Relaxed structures from a DFT study of Rh on Ru's site at the basal ⟨a⟩ edge dislocation in Ru (P63/mmc)

They can include metastable forms and reference structures, such as a clean host or a free molecule. Learned potentials proposed many of the starting structures, and made any amorphous part.

The defect in the dipole's cell (RhRu743), relaxed in PBEsol with the first 500 atoms held:
744
Lattice="41.8698 0 0 0.0729 25.5336 2.3305 0 0 9.3219" pbc="T T T"
Ru 9.901 5.577 0.554
Ru 15.733 1.311 0.733
Ru 7.262 1.406 0.698
Ru 10.095 1.443 0.69
Ru 12.938 1.419 0.696
Ru 16.022 5.474 0.738
Ru 13.245 5.621 0.669
Ru 26.88 0.746 0.822
Ru 29.653 0.678 0.839
Ru 24.102 0.865 0.804
Ru 21.319 1.009 0.784
Ru 18.534 1.159 0.763
Ru 26.981 4.971 0.786
Ru 24.264 5.072 0.781
Ru 21.541 5.201 0.775
Ru 18.815 5.339 0.767
Ru 8.628 3.496 1.405
Ru 11.547 3.532 1.365
Ru 31.076 15.544 1.428
Ru 28.512 15.559 1.446
Ru 20.036 3.173 1.536
Ru 17.249 3.324 1.504
Ru 14.428 3.473 1.461
Ru 25.691 7.139 1.548
Ru 28.376 7.061 1.546
Ru 28.44 11.312 1.517
Ru 25.809 11.398 1.529
Ru 23.187 11.537 1.545
Ru 25.926 15.669 1.498
Ru 23.345 15.846 1.531
Ru 28.304 2.821 1.577
Ru 25.554 2.906 1.566
Ru 22.799 3.031 1.552
Ru 23.013 7.254 1.551
Ru 20.35 7.39 1.56
Ru 17.712 7.539 1.58
Ru 15.136 7.723 1.636
Ru 20.576 11.691 1.563
Ru 17.971 11.848 1.583
Ru 15.368 11.998 1.605
Ru 7.533 12.089 1.621
Ru 10.146 12.115 1.636
Ru 12.755 12.094 1.623
Ru 20.738 16.004 1.55
Ru 18.112 16.15 1.561
Ru 4.835 16.262 1.568
Ru 7.493 16.35 1.574
Ru 15.468 16.273 1.569
Ru 10.153 16.38 1.577
Ru 12.812 16.356 1.575
Ru 12.62 7.874 1.74
Ru 10.159 7.818 1.769
Ru 11.422 5.6 2.842
Ru 8.68 5.588 2.918
Ru 28.592 17.646 2.932
Ru 31.086 17.719 2.886
Ru 33.555 17.657 2.933
Ru 8.665 1.425 3.028
Ru 11.523 1.447 3.008
Ru 14.332 1.374 3.049
Ru 28.467 13.443 3.032
Ru 26.085 17.808 3.018
Ru 36.075 17.835 3.034
Ru 25.491 0.802 3.143
Ru 22.711 0.936 3.125
Ru 19.927 1.083 3.104
Ru 17.135 1.235 3.081
Ru 28.34 4.937 3.118
Ru 25.622 5.018 3.114
Ru 22.904 5.135 3.109
Ru 20.179 5.269 3.102
Ru 17.424 5.408 3.087
Ru 14.637 5.551 3.055
Ru 28.409 9.181 3.082
Ru 25.753 9.265 3.088
Ru 23.11 9.389 3.096
Ru 20.483 9.535 3.108
Ru 17.877 9.694 3.126
Ru 25.853 13.541 3.052
Ru 23.251 13.691 3.074
Ru 20.646 13.848 3.094
Ru 18.035 14.002 3.112
Ru 15.413 14.139 3.127
Ru 7.516 14.218 3.138
Ru 12.781 14.225 3.141
Ru 10.149 14.255 3.145
Ru 23.505 17.998 3.076
Ru 38.666 18.003 3.083
Ru 20.871 18.149 3.099
Ru 41.309 18.143 3.099
Ru 2.106 18.274 3.105
Ru 18.208 18.285 3.106
Ru 4.784 18.389 3.108
Ru 15.529 18.399 3.109
Ru 7.47 18.469 3.11
Ru 10.157 18.503 3.111
Ru 12.845 18.476 3.11
Ru 23.964 22.217 3.147
Ru 21.185 22.365 3.122
Ru 1.918 22.499 3.104
Ru 18.419 22.509 3.104
Ru 4.67 22.621 3.091
Ru 15.664 22.633 3.09
Ru 7.418 22.709 3.08
Ru 10.166 22.745 3.076
Ru 12.916 22.717 3.08
Ru 28.269 0.706 3.165
Ru 15.295 9.866 3.158
Ru 7.577 9.971 3.202
Ru 10.145 9.992 3.228
Ru 12.716 9.982 3.209
Ru 26.804 22.048 3.212
Ru 35.439 22.073 3.187
Ru 29.651 22.044 3.258
Ru 32.563 22.01 3.283
Ru 10.095 3.496 3.707
Ru 12.965 3.523 3.729
Ru 15.847 3.402 3.819
Ru 7.219 3.535 3.766
Ru 29.798 15.538 3.765
Ru 32.359 15.541 3.765
Ru 27.219 15.601 3.803
Ru 24.638 15.758 3.849
Ru 6.004 24.78 3.836
Ru 14.339 24.794 3.835
Ru 8.776 24.852 3.818
Ru 11.563 24.857 3.816
Ru 26.929 2.857 3.902
Ru 24.178 2.965 3.89
Ru 21.42 3.101 3.875
Ru 18.645 3.248 3.851
Ru 27.032 7.095 3.877
Ru 24.351 7.192 3.88
Ru 21.679 7.32 3.885
Ru 19.028 7.463 3.896
Ru 16.419 7.627 3.931
Ru 27.124 11.348 3.852
Ru 24.496 11.463 3.868
Ru 21.881 11.614 3.884
Ru 19.273 11.769 3.903
Ru 16.671 11.926 3.925
Ru 14.065 12.057 3.946
Ru 22.046 15.927 3.871
Ru 19.427 16.079 3.886
Ru 3.511 16.205 3.895
Ru 16.792 16.215 3.895
Ru 6.163 16.311 3.901
Ru 14.141 16.321 3.902
Ru 8.823 16.374 3.906
Ru 11.482 16.376 3.906
Ru 25.163 20.055 3.914
Ru 37.018 20.067 3.911
Ru 22.414 20.2 3.89
Ru 39.795 20.197 3.889
Ru 0.649 20.329 3.881
Ru 19.677 20.339 3.882
Ru 3.369 20.455 3.876
Ru 16.955 20.466 3.876
Ru 6.086 20.557 3.871
Ru 8.803 20.618 3.868
Ru 11.521 20.618 3.868
Ru 14.239 20.567 3.871
Ru 25.485 24.225 3.919
Ru 22.684 24.381 3.895
Ru 19.899 24.53 3.872
Ru 17.116 24.674 3.852
Ru 13.884 7.835 4.021
Ru 8.841 12.116 3.961
Ru 11.449 12.112 3.962
Ru 34.244 19.921 3.964
Ru 28.156 19.956 4.011
Ru 28.278 24.123 3.964
Ru 31.118 24.094 3.968
Ru 8.9 7.882 4.086
Ru 11.399 7.853 4.086
Ru 30.942 19.965 4.109
Ru 10.269 5.571 5.209
Ru 29.826 17.681 5.232
Ru 32.326 17.655 5.23
Ru 13.051 5.58 5.301
Ru 27.34 17.704 5.299
Ru 34.816 17.721 5.333
Ru 21.319 1.009 5.445
Ru 18.533 1.158 5.423
Ru 15.732 1.314 5.398
Ru 7.263 1.408 5.362
Ru 10.099 1.441 5.35
Ru 12.938 1.415 5.354
Ru 26.981 4.971 5.446
Ru 24.264 5.072 5.442
Ru 21.542 5.2 5.436
Ru 18.805 5.34 5.428
Ru 16.055 5.485 5.403
Ru 27.08 9.217 5.416
Ru 24.429 9.324 5.422
Ru 21.794 9.461 5.431
Ru 19.177 9.613 5.447
Ru 29.773 13.424 5.356
Ru 27.157 13.481 5.372
Ru 24.552 13.614 5.393
Ru 21.949 13.77 5.415
Ru 19.341 13.926 5.434
Ru 24.804 17.913 5.388
Ru 37.364 17.922 5.394
Ru 22.193 18.076 5.422
Ru 39.986 18.074 5.423
Ru 0.77 18.21 5.434
Ru 19.542 18.219 5.433
Ru 3.444 18.335 5.437
Ru 16.87 18.346 5.438
Ru 6.126 18.435 5.439
Ru 14.188 18.442 5.44
Ru 8.813 18.493 5.441
Ru 11.502 18.498 5.441
Ru 0.54 22.431 5.442
Ru 19.799 22.439 5.442
Ru 3.295 22.563 5.428
Ru 17.041 22.574 5.428
Ru 6.044 22.671 5.416
Ru 8.793 22.734 5.408
Ru 11.54 22.739 5.406
Ru 14.29 22.681 5.415
Ru 26.879 0.745 5.482
Ru 29.655 0.68 5.501
Ru 24.102 0.865 5.465
Ru 16.585 9.782 5.469
Ru 14.003 9.938 5.516
Ru 16.725 14.076 5.45
Ru 6.198 14.183 5.463
Ru 8.833 14.246 5.474
Ru 14.098 14.19 5.466
Ru 11.465 14.251 5.474
Ru 25.371 22.137 5.498
Ru 36.843 22.145 5.501
Ru 22.573 22.291 5.466
Ru 8.864 9.995 5.552
Ru 11.425 9.997 5.553
Ru 28.251 22.013 5.587
Ru 31.119 22.04 5.611
Ru 33.997 21.997 5.553
Ru 8.654 3.524 6.037
Ru 11.563 3.492 6.06
Ru 14.411 3.491 6.104
Ru 31.078 15.544 6.089
Ru 28.507 15.555 6.109
Ru 10.173 24.868 6.145
Ru 28.303 2.821 6.237
Ru 25.555 2.905 6.227
Ru 22.8 3.03 6.213
Ru 20.034 3.174 6.195
Ru 17.253 3.323 6.17
Ru 25.691 7.139 6.209
Ru 28.375 7.061 6.207
Ru 23.013 7.254 6.212
Ru 20.35 7.39 6.219
Ru 17.717 7.541 6.242
Ru 28.44 11.312 6.177
Ru 25.809 11.4 6.19
Ru 23.187 11.538 6.206
Ru 20.576 11.691 6.224
Ru 17.971 11.849 6.244
Ru 25.928 15.674 6.16
Ru 23.345 15.846 6.192
Ru 20.739 16.005 6.21
Ru 18.112 16.15 6.222
Ru 4.835 16.262 6.229
Ru 7.493 16.349 6.235
Ru 15.468 16.273 6.23
Ru 10.152 16.38 6.238
Ru 12.812 16.356 6.235
Ru 23.795 20.131 6.23
Ru 38.414 20.13 6.224
Ru 21.04 20.27 6.215
Ru 41.158 20.264 6.215
Ru 2.01 20.394 6.209
Ru 18.316 20.404 6.209
Ru 4.727 20.509 6.204
Ru 15.597 20.52 6.204
Ru 7.445 20.594 6.2
Ru 10.162 20.626 6.198
Ru 12.879 20.6 6.2
Ru 24.083 24.305 6.236
Ru 21.291 24.456 6.213
Ru 18.507 24.604 6.193
Ru 4.617 24.726 6.174
Ru 15.727 24.736 6.174
Ru 7.388 24.823 6.159
Ru 12.949 24.831 6.153
Ru 15.139 7.734 6.302
Ru 15.369 11.998 6.266
Ru 7.533 12.088 6.28
Ru 10.145 12.115 6.297
Ru 12.755 12.094 6.286
Ru 26.579 19.988 6.261
Ru 35.618 19.996 6.271
Ru 29.694 24.09 6.309
Ru 32.552 24.109 6.29
Ru 26.886 24.164 6.268
Ru 10.139 7.82 6.431
Ru 12.633 7.89 6.387
Ru 32.526 19.946 6.404
Ru 29.79 19.934 6.478
Ru 8.727 5.606 7.514
Ru 31.066 17.72 7.548
Ru 11.46 5.591 7.553
Ru 33.562 17.645 7.607
Ru 28.604 17.662 7.579
Ru 17.135 1.237 7.741
Ru 8.673 1.441 7.674
Ru 11.529 1.432 7.689
Ru 14.325 1.382 7.705
Ru 14.614 5.551 7.693
Ru 28.409 9.181 7.743
Ru 25.753 9.266 7.749
Ru 28.466 13.443 7.695
Ru 25.854 13.541 7.713
Ru 23.251 13.691 7.735
Ru 26.087 17.817 7.684
Ru 36.074 17.832 7.694
Ru 23.509 18.001 7.739
Ru 38.669 18.001 7.742
Ru 7.418 22.709 7.742
Ru 10.167 22.744 7.737
Ru 12.915 22.716 7.74
Ru 28.265 0.705 7.822
Ru 25.493 0.8 7.807
Ru 22.712 0.935 7.785
Ru 19.926 1.083 7.765
Ru 28.34 4.937 7.779
Ru 25.622 5.018 7.775
Ru 22.904 5.135 7.77
Ru 20.178 5.269 7.763
Ru 17.427 5.41 7.752
Ru 23.109 9.389 7.757
Ru 20.483 9.535 7.768
Ru 17.878 9.694 7.788
Ru 15.296 9.871 7.82
Ru 20.646 13.849 7.755
Ru 18.035 14.002 7.772
Ru 15.413 14.14 7.789
Ru 7.516 14.219 7.8
Ru 12.781 14.225 7.801
Ru 10.149 14.255 7.806
Ru 20.871 18.149 7.758
Ru 41.309 18.143 7.761
Ru 2.105 18.275 7.767
Ru 18.207 18.285 7.767
Ru 4.785 18.389 7.769
Ru 15.53 18.399 7.77
Ru 7.469 18.47 7.771
Ru 10.158 18.503 7.772
Ru 12.845 18.476 7.771
Ru 23.968 22.215 7.813
Ru 21.182 22.366 7.782
Ru 1.919 22.499 7.765
Ru 18.419 22.508 7.765
Ru 4.671 22.622 7.751
Ru 15.664 22.633 7.752
Ru 7.572 9.978 7.861
Ru 10.147 9.992 7.889
Ru 12.711 9.979 7.872
Ru 32.588 22.04 7.914
Ru 26.789 22.065 7.855
Ru 35.429 22.061 7.863
Ru 29.669 22.006 7.952
Ru 7.233 3.523 8.403
Ru 10.09 3.501 8.373
Ru 12.978 3.547 8.415
Ru 29.799 15.545 8.422
Ru 32.359 15.534 8.429
Ru 21.419 3.101 8.536
Ru 18.647 3.249 8.515
Ru 15.836 3.402 8.469
Ru 27.032 7.094 8.539
Ru 24.351 7.193 8.541
Ru 21.679 7.32 8.545
Ru 27.124 11.346 8.514
Ru 24.496 11.464 8.529
Ru 21.881 11.613 8.545
Ru 27.218 15.601 8.463
Ru 24.641 15.761 8.508
Ru 22.045 15.927 8.533
Ru 19.428 16.078 8.547
Ru 39.789 20.197 8.549
Ru 0.649 20.33 8.542
Ru 19.678 20.338 8.543
Ru 3.37 20.455 8.537
Ru 16.956 20.466 8.537
Ru 6.086 20.557 8.532
Ru 8.803 20.615 8.529
Ru 11.521 20.622 8.529
Ru 14.238 20.566 8.532
Ru 19.899 24.531 8.533
Ru 17.116 24.675 8.513
Ru 6.003 24.781 8.498
Ru 8.778 24.85 8.479
Ru 14.338 24.793 8.495
Ru 11.565 24.858 8.479
Ru 26.929 2.857 8.563
Ru 24.178 2.964 8.551
Ru 19.03 7.463 8.559
Ru 16.42 7.631 8.595
Ru 19.273 11.769 8.564
Ru 16.671 11.928 8.587
Ru 8.841 12.112 8.62
Ru 11.449 12.118 8.625
Ru 14.064 12.053 8.607
Ru 3.511 16.204 8.556
Ru 16.792 16.216 8.557
Ru 6.163 16.312 8.562
Ru 14.141 16.32 8.564
Ru 8.823 16.373 8.567
Ru 11.483 16.377 8.567
Ru 27.972 19.916 8.646
Ru 34.109 19.956 8.64
Ru 25.195 20.064 8.578
Ru 37.046 20.061 8.569
Ru 22.405 20.2 8.551
Ru 28.279 24.119 8.621
Ru 31.122 24.092 8.628
Ru 25.484 24.228 8.584
Ru 22.684 24.38 8.554
Ru 13.888 7.837 8.66
Ru 8.905 7.877 8.739
Ru 11.405 7.865 8.753
Ru 31.312 19.96 8.766
Ru 29.821 17.669 9.887
Ru 32.321 17.66 9.899
Ru 29.773 13.418 10.015
Ru 27.158 13.485 10.033
Ru 27.336 17.702 9.981
Ru 34.813 17.72 9.978
Ru 24.803 17.91 10.046
Ru 27.08 9.218 10.076
Ru 24.429 9.323 10.083
Ru 21.794 9.461 10.093
Ru 19.177 9.613 10.107
Ru 16.581 9.779 10.133
Ru 24.551 13.611 10.053
Ru 21.949 13.771 10.076
Ru 19.341 13.926 10.095
Ru 16.725 14.075 10.112
Ru 6.198 14.181 10.124
Ru 8.833 14.248 10.134
Ru 11.465 14.249 10.136
Ru 14.098 14.192 10.126
Ru 37.364 17.924 10.055
Ru 22.192 18.076 10.081
Ru 39.985 18.074 10.086
Ru 0.77 18.21 10.094
Ru 19.542 18.219 10.095
Ru 3.444 18.335 10.098
Ru 16.87 18.346 10.099
Ru 6.126 18.434 10.101
Ru 14.188 18.444 10.101
Ru 8.813 18.495 10.102
Ru 11.502 18.497 10.102
Ru 22.571 22.291 10.124
Ru 0.54 22.431 10.102
Ru 19.8 22.439 10.104
Ru 3.295 22.563 10.089
Ru 17.041 22.575 10.089
Ru 6.044 22.671 10.077
Ru 8.793 22.735 10.068
Ru 11.541 22.739 10.069
Ru 14.289 22.68 10.076
Ru 14.004 9.938 10.177
Ru 8.863 10.001 10.21
Ru 11.424 9.991 10.218
Ru 28.238 21.991 10.223
Ru 33.982 22.011 10.238
Ru 25.381 22.137 10.17
Ru 36.852 22.145 10.153
Ru 31.124 22.035 10.268
Ru 4.617 24.724 10.837
Ru 15.725 24.739 10.833
Ru 7.392 24.823 10.816
Ru 12.953 24.833 10.817
Ru 10.167 24.869 10.807
Ru 26.602 19.988 10.945
Ru 35.639 19.993 10.914
Ru 23.791 20.129 10.887
Ru 38.411 20.131 10.888
Ru 21.041 20.27 10.877
Ru 41.159 20.264 10.876
Ru 2.01 20.394 10.87
Ru 18.316 20.404 10.87
Ru 4.728 20.509 10.865
Ru 15.597 20.52 10.865
Ru 7.445 20.593 10.861
Ru 10.162 20.626 10.859
Ru 12.88 20.6 10.861
Ru 26.892 24.157 10.934
Ru 24.082 24.303 10.898
Ru 21.292 24.456 10.874
Ru 18.506 24.604 10.854
Ru 29.687 24.105 10.951
Ru 32.544 24.093 10.967
Ru 29.75 19.946 11.086
Ru 32.478 19.928 11.131
Ru 4.471 1.298 0.74
Ru 4.173 5.47 0.748
Ru 7.103 5.578 0.681
Ru 32.44 0.684 0.839
Ru 35.215 0.751 0.819
Ru 37.989 0.868 0.802
Ru 40.768 1.007 0.783
Ru 1.677 1.149 0.763
Ru 29.698 4.915 0.788
Ru 32.416 4.919 0.788
Ru 35.135 4.976 0.784
Ru 37.85 5.074 0.78
Ru 40.57 5.199 0.775
Ru 1.429 5.334 0.767
Ru 0.191 3.169 1.536
Ru 2.964 3.31 1.513
Ru 5.788 3.47 1.456
Ru 31.063 7.032 1.546
Ru 33.752 7.064 1.546
Ru 36.441 7.143 1.547
Ru 39.115 7.256 1.548
Ru 31.073 11.28 1.511
Ru 33.706 11.315 1.517
Ru 36.339 11.405 1.53
Ru 38.963 11.539 1.545
Ru 33.651 15.555 1.456
Ru 36.231 15.684 1.505
Ru 38.817 15.849 1.534
Ru 41.429 15.998 1.55
Ru 31.051 2.791 1.58
Ru 33.8 2.824 1.575
Ru 36.548 2.91 1.565
Ru 39.3 3.033 1.552
Ru 41.777 7.388 1.554
Ru 2.553 7.529 1.574
Ru 5.15 7.697 1.621
Ru 41.578 11.686 1.56
Ru 2.317 11.837 1.579
Ru 4.92 11.983 1.602
Ru 2.19 16.139 1.56
Ru 7.663 7.888 1.708
Ru 5.599 5.536 3.047
Ru 31.077 13.42 3.021
Ru 33.689 13.445 3.037
Ru 36.601 0.805 3.143
Ru 39.378 0.938 3.123
Ru 0.287 1.077 3.104
Ru 3.072 1.223 3.083
Ru 5.876 1.365 3.05
Ru 31.057 4.91 3.119
Ru 33.774 4.94 3.116
Ru 36.49 5.022 3.111
Ru 39.209 5.137 3.109
Ru 0.063 5.267 3.1
Ru 2.806 5.401 3.092
Ru 31.069 9.156 3.079
Ru 33.728 9.184 3.081
Ru 36.386 9.27 3.086
Ru 39.032 9.391 3.095
Ru 41.663 9.531 3.103
Ru 2.406 9.68 3.121
Ru 36.302 13.547 3.054
Ru 38.906 13.693 3.076
Ru 41.514 13.843 3.095
Ru 2.259 13.99 3.111
Ru 4.883 14.127 3.126
Ru 38.25 22.218 3.148
Ru 41.029 22.361 3.12
Ru 31.045 0.668 3.172
Ru 33.83 0.71 3.159
Ru 4.992 9.848 3.151
Ru 4.375 3.386 3.818
Ru 29.757 11.285 3.843
Ru 32.388 11.289 3.843
Ru 34.942 15.607 3.811
Ru 29.678 2.797 3.911
Ru 32.425 2.8 3.909
Ru 35.174 2.862 3.901
Ru 37.921 2.967 3.889
Ru 40.681 3.099 3.875
Ru 1.575 3.24 3.857
Ru 29.719 7.038 3.876
Ru 32.407 7.041 3.876
Ru 35.093 7.097 3.877
Ru 37.772 7.196 3.875
Ru 40.455 7.321 3.878
Ru 1.238 7.457 3.894
Ru 3.859 7.608 3.921
Ru 35.023 11.349 3.853
Ru 37.652 11.469 3.867
Ru 40.273 11.612 3.883
Ru 1.014 11.76 3.9
Ru 3.619 11.913 3.921
Ru 6.225 12.043 3.942
Ru 37.52 15.771 3.851
Ru 40.121 15.926 3.874
Ru 0.873 16.07 3.886
Ru 36.746 24.235 3.92
Ru 39.541 24.38 3.893
Ru 0.45 24.523 3.873
Ru 3.228 24.663 3.855
Ru 6.408 7.809 3.983
Ru 33.954 24.124 3.956
Ru 40.768 1.006 5.444
Ru 1.677 1.149 5.425
Ru 4.471 1.295 5.398
Ru 29.698 4.918 5.449
Ru 32.417 4.917 5.449
Ru 35.132 4.975 5.445
Ru 37.847 5.065 5.439
Ru 40.573 5.191 5.433
Ru 1.425 5.332 5.427
Ru 4.199 5.465 5.408
Ru 6.975 5.611 5.356
Ru 29.738 9.161 5.411
Ru 32.399 9.16 5.412
Ru 35.058 9.223 5.414
Ru 37.711 9.337 5.419
Ru 40.351 9.472 5.428
Ru 1.103 9.604 5.443
Ru 32.38 13.418 5.356
Ru 34.997 13.489 5.375
Ru 37.604 13.618 5.394
Ru 40.21 13.77 5.415
Ru 0.951 13.917 5.433
Ru 3.57 14.061 5.449
Ru 32.442 0.682 5.499
Ru 35.215 0.752 5.481
Ru 37.989 0.866 5.463
Ru 3.703 9.759 5.465
Ru 6.281 9.925 5.504
Ru 39.644 22.29 5.46
Ru 5.779 3.459 6.131
Ru 33.646 15.562 6.115
Ru 31.052 2.791 6.241
Ru 33.801 2.825 6.237
Ru 36.547 2.91 6.225
Ru 39.3 3.029 6.212
Ru 0.19 3.169 6.197
Ru 2.968 3.312 6.17
Ru 31.061 7.032 6.207
Ru 33.756 7.065 6.207
Ru 36.431 7.142 6.205
Rh 39.115 7.256 6.209
Ru 41.787 7.387 6.215
Ru 2.551 7.528 6.232
Ru 31.072 11.28 6.172
Ru 33.706 11.316 6.178
Ru 36.338 11.403 6.189
Ru 38.963 11.543 6.205
Ru 41.579 11.686 6.22
Ru 2.317 11.836 6.24
Ru 36.231 15.683 6.165
Ru 38.818 15.848 6.194
Ru 41.43 15.999 6.211
Ru 2.19 16.139 6.222
Ru 38.146 24.306 6.235
Ru 40.931 24.451 6.213
Ru 1.84 24.594 6.194
Ru 5.15 7.694 6.282
Ru 4.921 11.984 6.263
Ru 35.341 24.166 6.268
Ru 7.669 7.878 6.381
Ru 3.073 1.222 7.744
Ru 5.872 1.363 7.714
Ru 5.579 5.538 7.726
Ru 31.068 9.155 7.74
Ru 33.728 9.184 7.743
Ru 36.387 9.269 7.747
Ru 31.076 13.42 7.682
Ru 33.689 13.445 7.696
Ru 36.302 13.546 7.715
Ru 38.906 13.694 7.737
Ru 31.05 0.666 7.833
Ru 33.826 0.71 7.823
Ru 36.601 0.808 7.802
Ru 39.378 0.935 7.784
Ru 0.287 1.079 7.765
Ru 31.057 4.91 7.78
Ru 33.774 4.939 7.778
Ru 36.492 5.023 7.773
Ru 39.209 5.126 7.77
Ru 0.061 5.267 7.763
Ru 2.808 5.4 7.751
Ru 39.032 9.403 7.757
Ru 41.663 9.529 7.766
Ru 2.406 9.681 7.782
Ru 4.992 9.845 7.811
Ru 41.515 13.842 7.756
Ru 2.259 13.99 7.771
Ru 4.883 14.127 7.786
Ru 38.254 22.22 7.804
Ru 41.028 22.36 7.781
Ru 40.677 3.099 8.537
Ru 1.577 3.24 8.515
Ru 4.366 3.386 8.487
Ru 29.719 7.039 8.537
Ru 32.407 7.04 8.536
Ru 35.093 7.099 8.536
Ru 37.776 7.196 8.545
Ru 40.451 7.32 8.549
Ru 29.757 11.287 8.503
Ru 32.388 11.287 8.504
Ru 35.024 11.351 8.513
Ru 37.653 11.468 8.529
Ru 40.271 11.612 8.544
Ru 34.94 15.609 8.471
Ru 37.522 15.768 8.514
Ru 40.12 15.926 8.534
Ru 0.873 16.069 8.547
Ru 0.45 24.522 8.534
Ru 3.229 24.663 8.515
Ru 29.678 2.797 8.57
Ru 32.425 2.799 8.571
Ru 35.174 2.862 8.562
Ru 37.924 2.967 8.551
Ru 1.239 7.456 8.551
Ru 3.859 7.606 8.582
Ru 1.013 11.76 8.561
Ru 3.619 11.911 8.582
Ru 6.224 12.047 8.604
Ru 33.955 24.127 8.621
Ru 36.747 24.232 8.578
Ru 39.542 24.381 8.554
Ru 6.411 7.81 8.658
Ru 32.381 13.423 10.019
Ru 34.998 13.485 10.035
Ru 29.738 9.159 10.072
Ru 32.399 9.162 10.071
Ru 35.059 9.22 10.076
Ru 37.711 9.329 10.082
Ru 40.349 9.461 10.091
Ru 1.102 9.604 10.104
Ru 3.701 9.762 10.125
Ru 37.604 13.618 10.056
Ru 40.21 13.769 10.077
Ru 0.951 13.917 10.094
Ru 3.57 14.062 10.11
Ru 39.642 22.289 10.124
Ru 6.283 9.922 10.166
Ru 35.346 24.169 10.926
Ru 38.145 24.307 10.896
Ru 40.931 24.451 10.874
Ru 1.84 24.594 10.855
